Relaxed surfaces of La4AuTe3 (Pm-3m)

Miller indices refer to the conventional cell with roughly a = 6.4 Å. A slab's termination, or an adsorbate's site, needn't be the most stable one. Unless it was free, the lattice is the bulk crystal's, which may come from another functional.

A (100) slab (2 Au, 8 La and 6 Te atoms), relaxed in r2SCAN+rVV10 with the first 8 atoms held:
16
Lattice="6.4103 0 0 0 6.4103 0 0 0 25.2554" pbc="T T F"
La 0 0 11.025
Te 3.205 0 11.025
Te 0 3.205 11.025
La 3.205 3.205 11.025
Au 0 0 14.23
La 3.205 0 14.23
La 0 3.205 14.23
Te 3.205 3.205 14.23
Te 3.205 3.205 7.552
La 3.205 0 7.919
La 0 3.205 7.919
Au 0 0 8.073
La 0 0 17.086
La 3.205 3.205 17.281
Te 3.205 0 17.657
Te 0 3.205 17.657

A (310) slab (6 Au, 24 La and 18 Te atoms), relaxed in r2SCAN+rVV10 with the first 16 atoms held:
48
Lattice="6.4103 0 0 0 20.2711 0 0 0 26.7891" pbc="T T F"
Te 0 6.081 11.874
La 3.205 6.081 11.874
Au 0 16.217 11.874
La 3.205 16.217 11.874
La 0 3.041 12.888
Te 3.205 3.041 12.888
La 0 13.176 12.888
Te 3.205 13.176 12.888
Te 0 0 13.901
La 3.205 0 13.901
Au 0 10.136 13.901
La 3.205 10.136 13.901
La 0 7.095 14.915
Te 3.205 7.095 14.915
La 0 17.23 14.915
Te 3.205 17.23 14.915
Te 0 18.233 7.611
La 3.205 7.918 8.013
La 3.205 18.11 8.039
Au 0 7.779 8.31
Te 3.205 4.894 8.591
Te 3.205 15.104 8.631
La 0 4.939 8.985
La 0 15.349 9.151
Te 0 12.138 9.618
La 3.205 2.034 9.962
La 3.205 12.245 9.98
Au 0 2.058 10.071
Te 3.205 9.151 10.844
La 0 19.216 10.793
Te 3.205 19.279 10.874
La 0 9.208 11.004
Au 0 3.966 15.904
La 3.205 4.054 15.952
La 3.205 14.185 15.959
Te 0 14.157 16.061
La 0 10.975 16.617
La 0 0.986 16.876
Te 3.205 1.072 17.122
Te 3.205 11.185 17.151
Au 0 18.396 17.71
La 3.205 8.054 17.812
La 3.205 18.279 17.865
Te 0 8.191 18.196
La 0 5.086 18.546
La 0 15.799 18.766
Te 3.205 5.096 19.116
Te 3.205 15.304 19.134
